Relaxed point defects in CuBaYS3 (Cmcm)

Each is one defect in a periodic cell, named by the atoms that it adds and removes. Nearby atoms may have rearranged, and its site needn't be the most stable one. Unless it was free, the lattice is the bulk crystal's, which may come from another functional.

One interstitial H atom (Ba10Cu10HS30Y10, charge -1), loosely relaxed in r2SCAN:
61
Lattice="0 0 10.2404 -10.0308 -6.7613 0 10.0308 -6.7613 0" pbc="T T T"
Y -2.026 -6.782 0.007
Y 6.043 -6.782 0.006
Y 2.007 -6.438 0.15
S -4.046 -8.521 0.642
S -1.967 -1.758 0.641
S 2.009 -1.621 0.573
S 0.004 -8.472 0.67
S 4.011 -8.471 0.669
H 2.011 -4.473 0.839
Ba 0.126 -3.557 2.346
Ba 3.889 -3.554 2.349
S 0.001 -12.603 2.545
Ba 2.003 -10.145 2.54
Cu -8.019 -7.151 2.539
S -6.016 -5.838 2.545
Ba -2.03 -10.206 2.559
Cu -4.04 -7.197 2.553
Cu -0.063 -7.249 2.629
Cu 4.075 -7.249 2.629
Cu 8.055 -7.199 2.553
S -2.017 -5.891 2.573
S 6.031 -5.89 2.571
Ba -3.98 -3.442 2.558
S 2.006 -6.102 2.795
S -4.033 -8.546 4.444
S -1.981 -1.787 4.444
S 2.007 -1.782 4.4
S -0.037 -8.594 4.548
S 4.051 -8.595 4.547
Y -6.03 -6.786 5.085
Y -2.015 -6.775 5.131
Y 6.033 -6.776 5.128
Y 0.015 -0.025 5.085
Y 2.008 -6.832 5.28
S 2.008 -11.755 5.749
S -1.99 -11.767 5.756
S -4.023 -5.004 5.759
S 0.006 -5.017 5.793
S 4.014 -5.015 5.793
Ba -3.993 -10.06 7.601
Ba -2.006 -3.299 7.604
Ba 0.002 -10.042 7.678
Ba 4.009 -10.043 7.678
S -2.033 -7.658 7.686
S 6.05 -7.66 7.683
S -6.025 -7.636 7.662
Cu -0.038 -6.354 7.68
Cu 4.058 -6.356 7.679
Cu -8.023 -6.313 7.657
Cu -4.022 -6.32 7.675
Cu 8.037 -6.319 7.674
S 0.011 -0.873 7.662
S 2.009 -7.608 7.847
Ba 2.001 -3.32 7.758
S 2.007 -11.703 9.549
S -0.179 -4.967 9.518
S 4.194 -4.966 9.514
S -2.007 -11.721 9.565
S -4.009 -4.959 9.564
Y -0.006 -13.46 10.216
Y -6.008 -6.699 10.216
